Relaxed structures from a DFT study of the reaction AlH(CH3)2* → AlH(CH3)* + CH3* on Al/Sc-terminated Al3Sc(111) precovered with 16.4 Al per nm²

They can include metastable forms and reference structures, such as a clean host or a free molecule. Learned potentials proposed many of the starting structures, and made any amorphous part.

A slab (Al67Sc16), relaxed in rev-vdW-DF2 with the first 32 atoms held:
83
Lattice="11.5808 0 0 -5.7904 10.0292 0 0 0 27.5" pbc="T T F"
Sc 0 0 6
Al 2.895 0 6
Sc 5.79 0 6
Al 8.686 0 6
Al -1.448 2.507 6
Al 1.448 2.507 6
Al 4.343 2.507 6
Al 7.238 2.507 6
Sc -2.895 5.015 6
Al 0 5.015 6
Sc 2.895 5.015 6
Al 5.79 5.015 6
Al -4.343 7.522 6
Al -1.448 7.522 6
Al 1.448 7.522 6
Al 4.343 7.522 6
Al 1.448 0.836 8.364
Al 4.343 0.836 8.364
Al 7.238 0.836 8.364
Al 10.133 0.836 8.364
Sc 0 3.343 8.364
Al 2.895 3.343 8.364
Sc 5.79 3.343 8.364
Al 8.686 3.343 8.364
Al -1.448 5.85 8.364
Al 1.448 5.85 8.364
Al 4.343 5.85 8.364
Al 7.238 5.85 8.364
Sc -2.895 8.358 8.364
Al 0 8.358 8.364
Sc 2.895 8.358 8.364
Al 5.79 8.358 8.364
Al -0.004 1.686 10.733
Al 5.786 1.704 10.719
Sc 8.695 1.673 10.748
Al 4.318 4.196 10.749
Sc -0.005 6.698 10.738
Sc 5.784 6.695 10.745
Al -4.335 9.188 10.715
Al -1.468 9.2 10.73
Al 1.437 9.196 10.71
Al 4.336 9.185 10.697
Sc 2.885 1.671 10.774
Al -1.465 4.19 10.757
Al 1.454 4.182 10.75
Al 7.243 4.189 10.768
Al -2.895 6.673 10.758
Al 2.882 6.685 10.766
Sc 5.786 0.058 12.999
Al -0.011 5.002 13.033
Sc 5.778 9.973 12.998
Al 4.34 2.546 13.117
Al 7.244 2.498 13.142
Al 5.791 5.01 13.115
Al -4.315 7.515 13.107
Al 2.876 9.993 13.051
Al 1.402 2.465 13.177
Al 10.14 2.476 13.221
Sc 2.881 5.016 13.203
Sc 8.686 5.011 13.223
Al 1.417 7.542 13.196
Al 4.315 7.528 13.164
Al -1.429 7.574 13.154
Al 2.888 0.002 13.274
Al 7.452 0.545 15.435
Al 0.086 3.728 15.399
Al 4.093 9.481 15.434
Al 4.997 1.536 15.531
Al -0.169 6.258 15.526
Al 6.529 8.466 15.53
Al 0.469 1.113 15.643
Al 4.671 4.212 15.557
Al 6.866 5.798 15.595
Al -2.61 7.296 15.619
Al -0.51 8.89 15.607
Al 2.554 2.708 15.694
Al 7.19 3.2 15.767
Al 4.368 6.807 15.819
Al 1.932 7.854 15.947
Al 9.603 2.142 16.056
Al -2.918 10.022 16.145
Al 2.279 5.219 16.416
Al -2.326 4.792 16.465
